Relaxed structures from a DFT study of these cases:
- the B-O pair (interstitial B and interstitial O) in Al (Fm-3m); 108-site supercell
- interstitial B in Al (Fm-3m); 108-site supercell
- interstitial O in Al (Fm-3m); 108-site supercell

They can include metastable forms, forms that only their symmetry keeps from distorting, and reference structures, such as a clean host or a free molecule. Many lattices were held, and may come from another functional. Learned potentials proposed many of the starting structures, and made any amorphous part.

A supercell with O in place of Al (107 Al and 1 O atoms), relaxed in r2SCAN:
108
Lattice="0 0 11.9621 11.9621 0 0 0 11.9621 0" pbc="T T T"
Al 4.001 0 0
O 7.975 0 0
Al 11.949 0 0
Al 1.994 1.989 0
Al 6.01 1.965 0
Al 9.94 1.965 0
Al 4 3.975 0
Al 7.975 3.974 0
Al 11.95 3.975 0
Al 1.994 5.981 0
Al 5.986 5.981 0
Al 9.963 5.981 0
Al 4 7.987 0
Al 7.975 7.988 0
Al 11.95 7.987 0
Al 1.994 9.974 0
Al 6.01 9.997 0
Al 9.94 9.997 0
Al 1.994 0 1.989
Al 6.01 0 1.965
Al 9.94 0 1.965
Al 0.002 1.991 1.991
Al 3.985 1.991 1.991
Al 7.975 1.965 1.965
Al 1.994 3.988 1.994
Al 5.984 3.99 1.991
Al 9.966 3.99 1.991
Al 0.001 5.981 1.994
Al 3.987 5.981 1.994
Al 7.975 5.981 1.989
Al 1.994 7.974 1.994
Al 5.984 7.972 1.991
Al 9.966 7.972 1.991
Al 0.002 9.971 1.991
Al 3.985 9.971 1.991
Al 7.975 9.997 1.965
Al 4 0 3.975
Al 7.975 0 3.974
Al 11.95 0 3.975
Al 1.994 1.994 3.988
Al 5.984 1.991 3.99
Al 9.966 1.991 3.99
Al 0.005 3.992 3.992
Al 3.983 3.992 3.992
Al 7.975 3.975 3.975
Al 1.994 5.981 3.995
Al 5.98 5.981 3.988
Al 9.969 5.981 3.988
Al 0.005 7.97 3.992
Al 3.983 7.97 3.992
Al 7.975 7.987 3.975
Al 1.994 9.968 3.988
Al 5.984 9.971 3.99
Al 9.966 9.971 3.99
Al 1.994 0 5.981
Al 5.986 0 5.981
Al 9.963 0 5.981
Al 0.001 1.994 5.981
Al 3.987 1.994 5.981
Al 7.975 1.989 5.981
Al 1.994 3.995 5.981
Al 5.98 3.988 5.981
Al 9.969 3.988 5.981
Al 0.007 5.981 5.981
Al 3.98 5.981 5.981
Al 7.975 5.981 5.981
Al 1.994 7.967 5.981
Al 5.98 7.974 5.981
Al 9.969 7.974 5.981
Al 0.001 9.968 5.981
Al 3.987 9.968 5.981
Al 7.975 9.974 5.981
Al 4 0 7.987
Al 7.975 0 7.988
Al 11.95 0 7.987
Al 1.994 1.994 7.974
Al 5.984 1.991 7.972
Al 9.966 1.991 7.972
Al 0.005 3.992 7.97
Al 3.983 3.992 7.97
Al 7.975 3.975 7.987
Al 1.994 5.981 7.967
Al 5.98 5.981 7.974
Al 9.969 5.981 7.974
Al 0.005 7.97 7.97
Al 3.983 7.97 7.97
Al 7.975 7.987 7.987
Al 1.994 9.968 7.974
Al 5.984 9.971 7.972
Al 9.966 9.971 7.972
Al 1.994 0 9.974
Al 6.01 0 9.997
Al 9.94 0 9.997
Al 0.002 1.991 9.971
Al 3.985 1.991 9.971
Al 7.975 1.965 9.997
Al 1.994 3.988 9.968
Al 5.984 3.99 9.971
Al 9.966 3.99 9.971
Al 0.001 5.981 9.968
Al 3.987 5.981 9.968
Al 7.975 5.981 9.974
Al 1.994 7.974 9.968
Al 5.984 7.972 9.971
Al 9.966 7.972 9.971
Al 0.002 9.971 9.971
Al 3.985 9.971 9.971
Al 7.975 9.997 9.997

A supercell with O in place of Al (107 Al and 1 O atoms), relaxed in r2SCAN:
108
Lattice="0 0 11.9621 11.9621 0 0 0 11.9621 0" pbc="T T T"
Al 4.042 0.016 0.001
Al 11.907 0.016 0.001
Al 1.994 1.984 0.005
Al 4.019 3.955 -0.001
Al 11.931 3.955 -0.001
Al 7.975 8.004 0
Al 6.021 10.02 0.009
Al 9.929 10.02 0.009
O 7.975 1.343 0.581
Al 1.994 0.013 1.976
Al 4.044 1.978 1.957
Al 11.905 1.978 1.957
Al 1.994 3.971 1.983
Al 6.01 3.988 1.963
Al 9.94 3.988 1.963
Al 0.005 5.975 1.989
Al 3.982 5.975 1.989
Al 7.975 6.026 2.001
Al 1.994 7.951 1.992
Al 5.976 7.985 1.992
Al 9.973 7.985 1.992
Al 0.032 9.946 1.998
Al 3.956 9.946 1.998
Al 7.975 9.988 1.991
Al 5.92 11.87 2.082
Al 10.029 11.87 2.082
Al 7.975 2.044 2.234
Al 1.994 1.998 3.957
Al 5.956 1.981 4.001
Al 9.994 1.981 4.001
Al 3.989 3.979 3.973
Al 7.975 4.043 4.022
Al 11.961 3.979 3.973
Al 1.994 5.972 3.989
Al 5.97 5.988 3.98
Al 9.98 5.988 3.98
Al 0.014 7.955 3.993
Al 3.974 7.955 3.993
Al 7.975 7.983 3.984
Al 5.964 9.928 4.029
Al 9.986 9.928 4.029
Al 1.994 9.96 3.989
Al 7.975 11.934 4.01
Al 0.028 11.959 4.001
Al 3.959 11.959 4.001
Al 0.028 1.999 5.985
Al 3.959 1.999 5.985
Al 7.975 1.999 5.952
Al 1.994 3.987 5.978
Al 5.965 3.998 5.976
Al 9.984 3.998 5.976
Al 0.007 5.98 5.982
Al 3.98 5.98 5.982
Al 7.975 6.015 5.99
Al 1.994 7.963 5.991
Al 5.971 7.957 5.991
Al 9.978 7.957 5.991
Al 0.011 9.96 5.993
Al 3.977 9.96 5.993
Al 7.975 9.953 5.985
Al 1.994 11.959 5.996
Al 5.971 11.959 5.968
Al 9.979 11.959 5.968
Al 5.961 2 7.914
Al 9.989 2 7.914
Al 7.975 4.017 7.932
Al 7.975 11.953 7.922
Al 0.003 0 7.982
Al 3.985 0 7.982
Al 1.994 1.996 7.988
Al 0.01 3.995 7.975
Al 3.977 3.995 7.975
Al 1.994 5.989 7.97
Al 5.969 5.985 7.976
Al 9.981 5.985 7.976
Al 0.008 7.964 7.978
Al 3.979 7.964 7.978
Al 7.975 7.992 7.977
Al 1.994 9.966 7.988
Al 5.974 9.963 7.963
Al 9.976 9.963 7.963
Al 7.975 2.02 9.766
Al 6.013 0.007 9.932
Al 9.937 0.007 9.932
Al 7.975 6.019 9.947
Al 1.994 0.01 9.98
Al 4.011 1.992 9.988
Al 11.939 1.992 9.988
Al 1.994 3.982 9.971
Al 6.004 3.971 9.988
Al 9.945 3.971 9.988
Al 0.007 5.98 9.963
Al 3.981 5.98 9.963
Al 1.994 7.969 9.975
Al 5.978 7.988 9.97
Al 9.971 7.988 9.97
Al 0.004 9.97 9.973
Al 3.983 9.97 9.973
Al 7.975 10.011 9.989
Al 7.975 4.155 11.938
Al 6.239 1.882 11.951
Al 9.71 1.882 11.951
Al 1.994 5.968 11.959
Al 5.965 6.023 11.957
Al 9.985 6.023 11.957
Al 0.001 7.988 11.959
Al 3.986 7.988 11.959
Al 1.994 9.989 11.958

A supercell with interstitial O (108 Al and 1 O atoms), relaxed in r2SCAN:
109
Lattice="0 0 11.9621 11.9621 0 0 0 11.9621 0" pbc="T T T"
Al 7.991 0 0.011
Al 11.946 0 0.011
Al 9.968 1.998 0.005
Al 3.987 4.004 0.011
Al 7.978 3.991 0.005
Al 11.959 3.991 0.005
Al 1.989 5.981 0.005
Al 5.986 5.981 0.005
Al 9.968 5.981 0.007
Al 3.987 7.958 0.011
Al 7.978 7.971 0.005
Al 11.959 7.971 0.005
Al 9.968 9.964 0.005
Al 3.987 0 0.093
Al 1.983 0 2.01
Al 5.992 0 2.01
Al 9.968 0 2.003
Al 3.987 2.004 2.01
Al 7.978 1.999 1.997
Al 11.959 1.999 1.997
Al 1.988 3.991 1.997
Al 5.986 3.991 1.997
Al 9.968 3.99 1.996
Al 3.987 5.981 2.003
Al 7.977 5.981 1.996
Al 11.96 5.981 1.996
Al 1.988 7.971 1.997
Al 5.986 7.971 1.997
Al 9.968 7.972 1.996
Al 3.987 9.958 2.01
Al 7.978 9.963 1.997
Al 11.959 9.963 1.997
Al 3.987 0 3.987
Al 7.984 0 3.987
Al 11.953 0 3.987
Al 1.989 1.998 3.987
Al 5.986 1.998 3.987
Al 9.968 2.001 3.987
Al 3.987 3.997 3.987
Al 7.977 3.99 3.987
Al 11.96 3.99 3.987
Al 1.987 5.981 3.987
Al 5.988 5.981 3.987
Al 9.968 5.981 3.987
Al 3.987 7.965 3.987
Al 7.977 7.972 3.987
Al 11.96 7.972 3.987
Al 1.989 9.964 3.987
Al 5.986 9.964 3.987
Al 9.968 9.961 3.987
Al 1.983 0 5.964
Al 5.992 0 5.964
Al 9.968 0 5.972
Al 3.987 2.004 5.964
Al 7.978 1.999 5.978
Al 11.959 1.999 5.978
Al 1.988 3.991 5.978
Al 5.986 3.991 5.978
Al 9.968 3.99 5.979
Al 3.987 5.981 5.972
Al 7.977 5.981 5.979
Al 11.96 5.981 5.979
Al 1.988 7.971 5.978
Al 5.986 7.971 5.978
Al 9.968 7.972 5.979
Al 3.987 9.958 5.964
Al 7.978 9.963 5.978
Al 11.959 9.963 5.978
Al 3.987 0 7.882
Al 7.991 0 7.964
Al 11.946 0 7.964
Al 1.996 1.991 7.977
Al 5.979 1.991 7.977
Al 9.968 1.998 7.97
Al 3.987 4.004 7.964
Al 7.978 3.991 7.969
Al 11.959 3.991 7.969
Al 1.989 5.981 7.97
Al 5.986 5.981 7.97
Al 9.968 5.981 7.968
Al 3.987 7.958 7.964
Al 7.978 7.971 7.969
Al 11.959 7.971 7.969
Al 1.996 9.971 7.977
Al 5.979 9.971 7.977
Al 9.968 9.964 7.97
Al 1.901 0 9.968
O 3.987 0 9.968
Al 6.074 0 9.968
Al 9.968 0 9.968
Al 7.991 2.004 9.968
Al 11.946 2.004 9.968
Al 3.987 2.086 9.968
Al 1.983 4.004 9.968
Al 5.992 4.004 9.968
Al 9.968 3.997 9.968
Al 3.987 5.981 9.968
Al 7.984 5.981 9.968
Al 11.953 5.981 9.968
Al 1.983 7.958 9.968
Al 5.992 7.958 9.968
Al 9.968 7.965 9.968
Al 3.987 9.876 9.968
Al 7.991 9.958 9.968
Al 11.946 9.958 9.968
Al 1.996 1.991 11.96
Al 5.979 1.991 11.96
Al 1.996 9.971 11.96
Al 5.979 9.971 11.96

A supercell with interstitial B and interstitial O (108 Al, 1 B and 1 O atoms), relaxed in r2SCAN:
110
Lattice="0 0 11.9621 11.9621 0 0 0 11.9621 0" pbc="T T T"
Al 8.006 0.006 0.019
Al 1.952 2.035 0.043
Al 9.977 1.996 0.01
Al 3.995 3.981 0.008
Al 7.991 4.022 0.011
Al 11.946 4.003 0.011
Al 1.992 5.972 0.01
Al 5.983 5.992 0.002
Al 9.953 5.997 0.002
Al 3.981 7.943 0.019
Al 11.928 7.958 0.011
Al 9.958 9.967 0.002
Al 0.007 11.955 0.008
Al 6.056 2.036 0.075
Al 1.951 9.893 0.075
Al 3.86 0.128 0.353
Al 6 0.006 2.025
Al 9.963 -0.001 2.003
Al 8.002 2.015 2.021
Al 11.943 1.999 2.01
Al 1.989 4.006 2.01
Al 5.993 4.022 2.01
Al 9.966 4.004 1.995
Al 3.988 5.987 2.003
Al 7.974 5.996 1.993
Al 11.946 5.984 1.995
Al 1.973 7.948 2.021
Al 5.972 8.013 1.955
Al 9.954 7.975 1.993
Al 3.981 9.949 2.025
Al 7.936 9.977 1.955
Al 11.928 9.957 2.01
Al 3.991 2.072 2.076
Al 1.915 11.958 2.076
Al 3.985 0.002 3.98
Al 7.984 -0.001 3.982
Al 11.939 0.002 4.008
Al 1.977 2.01 3.994
Al 5.991 1.996 3.996
Al 9.959 2.01 3.978
Al 3.986 4.011 4.008
Al 7.976 4.004 3.985
Al 11.94 4.01 3.975
Al 1.978 5.99 3.978
Al 5.983 5.997 3.972
Al 9.963 5.986 3.982
Al 3.988 7.965 3.982
Al 7.974 7.975 3.972
Al 11.946 7.973 3.985
Al 1.992 9.959 3.996
Al 5.983 9.967 3.977
Al 9.953 9.967 3.972
Al 11.93 2.011 5.949
Al 1.976 4.019 5.949
Al 5.993 7.958 5.947
Al 7.991 9.957 5.947
Al 2.008 -0.001 5.962
Al 9.989 0.002 5.957
Al 3.988 1.98 5.962
Al 7.991 1.999 5.962
Al 5.992 4.003 5.965
Al 9.956 4.01 5.959
Al 3.986 5.96 5.957
Al 7.976 5.984 5.964
Al 11.94 5.994 5.959
Al 1.989 7.959 5.962
Al 9.966 7.973 5.964
Al 3.995 9.961 5.988
Al 11.946 9.958 5.965
Al 5.989 11.955 5.988
Al 6.024 2.035 7.933
Al 1.887 2.101 7.868
Al 3.991 7.892 7.896
Al 1.952 9.926 7.933
Al 6.056 9.893 7.932
Al 8.057 11.958 7.896
Al 11.943 -0.001 7.989
Al 9.975 2.01 7.958
Al 3.988 4.006 7.989
Al 7.991 4.006 7.97
Al 11.93 4.019 7.957
Al 1.977 5.975 7.958
Al 5.991 5.972 7.973
Al 9.959 5.99 7.959
Al 8.002 7.948 7.954
Al 11.943 7.959 7.97
Al 9.977 9.959 7.973
Al 4.124 11.826 8.051
O 2.943 1.044 8.924
Al 6.334 0.128 9.841
Al 3.86 9.616 9.841
Al 9.961 0.002 9.967
Al 11.943 1.98 9.969
Al 8.057 2.072 9.972
Al 2.008 4.006 9.969
Al 5.989 3.981 9.976
Al 9.989 4.011 9.967
Al 3.985 5.988 9.967
Al 7.984 5.987 9.969
Al 11.939 5.96 9.967
Al 1.915 7.892 9.972
Al 6 7.943 9.962
Al 9.963 7.965 9.969
Al 8.006 9.949 9.962
Al 0.007 9.961 9.976
Al 4.124 1.917 10.105
Al 2.07 11.826 10.105
B 4.458 11.492 10.439
Al 5.808 10.142 11.789
Al 7.936 8.013 11.953

A supercell with interstitial B and interstitial O (108 Al, 1 B and 1 O atoms), relaxed in r2SCAN:
110
Lattice="0 0 11.9621 11.9621 0 0 0 11.9621 0" pbc="T T T"
Al 8 0.004 0.029
Al 1.953 2.028 0.036
Al 9.981 2 0.014
Al 3.991 4.013 0.029
Al 7.999 4.011 0.02
Al 11.954 3.998 0.006
Al 1.994 5.983 0.001
Al 5.987 5.993 0.014
Al 9.976 5.988 0.011
Al 3.984 7.969 0.011
Al 7.985 7.967 0.006
Al 11.952 7.965 0.008
Al 1.956 9.93 0.026
Al 6.015 9.927 0.036
Al 9.971 9.968 0.001
Al 11.957 11.959 0.011
Al 3.993 0.006 0.12
Al 6.023 2.035 0.052
Al 1.977 0.001 1.984
Al 5.998 0.001 1.987
Al 3.988 2.011 1.987
Al 7.992 1.998 2.004
Al 11.945 2.002 1.994
Al 1.979 4.01 1.994
Al 5.986 4.004 2.004
Al 9.971 3.99 2.001
Al 3.983 5.994 1.993
Al 7.977 5.983 2.001
Al 11.956 5.985 1.993
Al 1.991 7.972 1.997
Al 5.99 7.957 1.994
Al 9.973 7.969 1.993
Al 3.989 9.952 1.984
Al 7.998 9.954 1.994
Al 11.959 9.966 1.997
Al 9.981 11.957 1.993
Al 3.987 0 3.959
Al 11.943 0.001 3.975
Al 1.967 2.004 3.96
Al 5.981 1.994 3.97
Al 9.972 1.994 3.983
Al 3.98 4.017 3.972
Al 7.982 3.994 3.984
Al 11.948 4 3.974
Al 1.978 5.991 3.972
Al 5.981 5.984 3.983
Al 9.966 5.979 3.988
Al 3.989 7.956 3.975
Al 7.987 7.96 3.974
Al 11.96 7.972 3.983
Al 5.991 9.942 3.96
Al 1.987 9.962 3.977
Al 9.978 9.953 3.972
Al 8.005 11.954 3.972
Al 3.908 2.066 5.917
Al 6.053 11.882 5.917
Al 1.937 0 5.951
Al 8.01 1.999 5.977
Al 11.936 1.998 5.97
Al 1.966 4.018 5.965
Al 5.987 4.023 5.977
Al 9.977 3.994 5.98
Al 3.984 5.99 5.971
Al 7.981 5.989 5.98
Al 11.949 5.989 5.972
Al 5.986 7.949 5.97
Al 1.983 7.955 5.969
Al 9.976 7.961 5.972
Al 3.987 9.911 5.951
Al 8.005 9.941 5.965
Al 11.942 9.958 5.969
Al 9.978 11.959 5.971
O 4.988 1.001 7.043
Al 1.922 2.025 7.942
Al 6.012 9.897 7.942
Al 3.818 11.793 7.88
Al 9.981 1.996 7.978
Al 6.106 2.119 8.035
Al 3.985 4.026 7.969
Al 8.018 4.03 7.981
Al 11.948 4 7.969
Al 1.984 5.984 7.973
Al 5.983 5.993 7.978
Al 9.978 5.991 7.979
Al 3.983 7.956 7.965
Al 7.987 7.96 7.969
Al 11.938 7.951 7.974
Al 1.909 9.883 7.951
Al 9.972 9.959 7.973
Al 8.014 11.96 7.969
Al 11.943 11.957 7.965
B 4.032 0.045 9.962
Al 6.15 -0.001 10.016
Al 9.977 0.001 9.975
Al 8.01 2.018 9.998
Al 11.953 1.999 9.976
Al 3.986 2.163 10.016
Al 1.973 4.003 9.975
Al 6.005 4.022 9.998
Al 9.984 4.008 9.983
Al 3.988 5.99 9.975
Al 7.995 5.997 9.983
Al 11.956 5.983 9.969
Al 1.975 7.957 9.981
Al 5.987 7.965 9.976
Al 9.97 7.968 9.969
Al 3.979 9.855 9.977
Al 7.991 9.948 9.975
Al 11.945 9.95 9.981
Al 1.88 11.954 9.977

A supercell with interstitial B and interstitial O (108 Al, 1 B and 1 O atoms), relaxed in r2SCAN:
110
Lattice="0 0 11.9621 11.9621 0 0 0 11.9621 0" pbc="T T T"
Al 0.004 0.015 0.027
Al 7.988 0.028 0.036
Al 1.961 2.026 0.035
Al 6.012 2.031 0.038
Al 9.981 2.005 0.013
Al 3.972 3.983 0.027
Al 7.98 3.99 0.01
Al 11.952 3.998 0.007
Al 1.982 5.969 0.013
Al 5.974 5.957 0.025
Al 9.972 5.978 0.008
Al 3.959 7.961 0.036
Al 7.986 7.963 0.033
Al 11.96 7.97 0.01
Al 1.956 9.938 0.038
Al 9.992 9.976 0.025
Al 3.982 0.005 0.142
Al 6.01 9.939 0.053
Al 1.981 0 2
Al 5.995 0.006 2.004
Al 9.98 0.011 2.014
Al 3.987 2.007 2
Al 7.988 2.006 2.011
Al 11.959 2.002 2.008
Al 1.985 3.991 2.008
Al 5.978 3.988 2.012
Al 9.967 3.992 1.996
Al 3.976 5.969 2.014
Al 7.975 5.975 2.002
Al 11.958 5.983 1.996
Al 1.982 7.962 2.011
Al 5.982 7.964 2.011
Al 9.975 7.975 2.002
Al 0 9.971 2.012
Al 3.981 9.955 2.004
Al 7.985 9.967 2.011
Al 3.975 0.012 3.975
Al 7.981 0.004 3.981
Al 11.954 -0.001 3.989
Al 1.989 1.998 3.982
Al 5.975 2.004 3.978
Al 9.969 1.996 3.986
Al 0 3.987 3.984
Al 3.988 3.995 3.989
Al 7.982 3.98 3.977
Al 1.991 5.981 3.986
Al 5.985 5.976 3.981
Al 9.978 5.971 3.976
Al 0.007 7.968 3.977
Al 3.983 7.969 3.981
Al 7.98 7.97 3.972
Al 1.984 9.975 3.978
Al 5.981 9.968 3.973
Al 9.973 9.964 3.981
Al 7.986 5.948 5.947
Al 5.987 7.967 5.943
Al 10.001 7.963 5.947
Al 7.983 9.963 5.943
Al 1.975 0.01 5.966
Al 5.982 0.027 5.951
Al 9.971 0.003 5.969
Al 3.977 2.013 5.966
Al 7.98 2 5.967
Al 11.954 1.997 5.971
Al 1.991 3.995 5.971
Al 5.985 3.987 5.967
Al 9.982 3.979 5.965
Al 0.008 5.968 5.965
Al 3.985 5.979 5.969
Al 1.987 7.97 5.967
Al 0.001 9.964 5.967
Al 3.961 9.967 5.951
Al 3.969 0.018 7.857
Al 1.958 2.029 7.938
Al 6.008 2.037 7.944
Al 8.078 7.872 7.871
Al 1.951 9.941 7.944
Al 5.938 10.011 7.862
Al 0 0.007 7.964
Al 7.978 0.024 7.965
Al 9.973 1.997 7.976
Al 0.003 3.985 7.963
Al 3.98 3.987 7.964
Al 7.985 3.98 7.967
Al 5.981 5.947 7.97
Al 1.991 5.977 7.976
Al 9.996 5.954 7.963
Al 0.007 7.965 7.967
Al 3.964 7.971 7.965
Al 10.002 9.968 7.97
O 7.012 8.937 8.96
Al 1.854 0.013 9.97
B 3.97 0.018 9.989
Al 6.099 0.039 9.968
Al 9.991 0.024 9.975
Al 0.002 2.015 9.973
Al 7.985 2.019 9.97
Al 3.974 2.134 9.97
Al 1.972 3.985 9.973
Al 5.99 3.977 9.973
Al 9.973 3.988 9.967
Al 7.985 5.949 9.97
Al -0.001 5.976 9.967
Al 3.963 5.959 9.975
Al 1.968 7.965 9.97
Al 10 7.964 9.97
Al 3.948 9.85 9.968
Al 0.01 9.96 9.973
Al 5.909 7.893 10.051
Al 8.056 10.041 10.051

A supercell with interstitial B and interstitial O (108 Al, 1 B and 1 O atoms), relaxed in r2SCAN:
110
Lattice="0 0 11.9621 11.9621 0 0 0 11.9621 0" pbc="T T T"
Al 1.969 2.028 0.041
Al 9.969 1.994 0.033
Al 3.976 4.01 0.023
Al 7.974 4.019 0.029
Al 11.956 4.001 0.009
Al 1.993 5.983 0
Al 5.969 5.993 0.014
Al 9.966 5.986 0.01
Al 0.003 7.954 0.015
Al 3.99 7.969 0.008
Al 7.984 7.958 0.009
Al 1.976 9.923 0.046
Al 6.011 9.932 0.036
Al 9.976 9.94 0.029
Al 0.019 11.956 0.04
Al 7.983 11.961 0.044
Al 3.982 0.003 0.127
Al 5.985 2.036 0.064
Al 5.986 0.001 2.003
Al 3.978 2.011 2.01
Al 7.98 1.998 2.016
Al 11.958 1.997 2.009
Al 1.989 3.997 2.003
Al 5.974 4.009 2.015
Al 9.965 3.995 2.002
Al 3.985 5.987 2.006
Al 7.972 5.989 2.008
Al 11.959 5.982 1.996
Al 1.997 7.964 2.005
Al 5.986 7.966 2.002
Al 9.972 7.962 2.007
Al 0.003 9.953 2.015
Al 3.99 9.96 1.999
Al 7.984 9.96 2.011
Al 1.994 11.957 2.009
Al 9.969 11.96 2.018
Al 11.958 0.002 3.981
Al 2.003 2.001 3.977
Al 5.975 1.992 3.98
Al 9.968 1.999 3.975
Al 0.008 4.001 3.975
Al 3.99 3.996 3.988
Al 7.979 3.994 3.981
Al 1.995 5.986 3.983
Al 5.985 5.981 3.988
Al 9.971 5.989 3.979
Al 3.985 7.962 3.982
Al 7.972 7.96 3.979
Al 11.959 7.973 3.986
Al 1.993 9.968 3.986
Al 5.969 9.954 3.976
Al 9.966 9.958 3.982
Al 3.979 11.956 3.974
Al 7.98 11.959 3.974
Al 9.966 0 5.942
Al 0.016 2.008 5.944
Al 7.98 1.995 5.943
Al 7.974 9.939 5.95
Al 5.966 11.954 5.946
Al 1.99 0.001 5.962
Al 3.983 2.002 5.967
Al 2.003 4.01 5.959
Al 5.981 4 5.969
Al 9.976 4.016 5.952
Al 0.008 5.993 5.968
Al 3.99 5.981 5.972
Al 7.979 5.987 5.974
Al 1.989 7.966 5.971
Al 5.974 7.954 5.96
Al 9.965 7.966 5.973
Al 3.976 9.945 5.959
Al 11.956 9.96 5.968
Al 3.974 11.959 7.837
Al 1.978 2.03 7.939
Al 5.984 2.027 7.941
Al 10.054 2.08 7.888
Al 1.969 9.928 7.94
Al 5.985 9.905 7.932
Al 7.898 11.881 7.886
Al 0.016 4.024 7.961
Al 3.983 4.002 7.967
Al 7.98 4.026 7.973
Al 2.003 5.992 7.967
Al 5.975 5.988 7.977
Al 9.968 5.994 7.969
Al 3.978 7.958 7.957
Al 7.98 7.953 7.971
Al 11.958 7.96 7.972
Al 9.969 9.935 7.974
Al 0.028 11.961 7.955
O 8.981 0.999 8.97
B 3.979 0.009 9.959
Al 0.028 2.013 9.97
Al 3.974 2.131 9.972
Al 7.898 2.082 10.05
Al 1.99 4.006 9.967
Al 5.966 4.023 9.976
Al 9.966 4.027 9.969
Al 3.979 5.994 9.975
Al 7.98 5.994 9.972
Al 11.958 5.987 9.967
Al 1.994 7.959 9.973
Al 5.986 7.965 9.967
Al 9.969 7.95 9.97
Al 3.982 9.841 9.965
Al 0.019 9.928 9.974
Al 7.983 9.925 9.97
Al 6.086 11.941 9.99
Al 1.871 11.958 9.972
Al 10.053 11.876 10.055
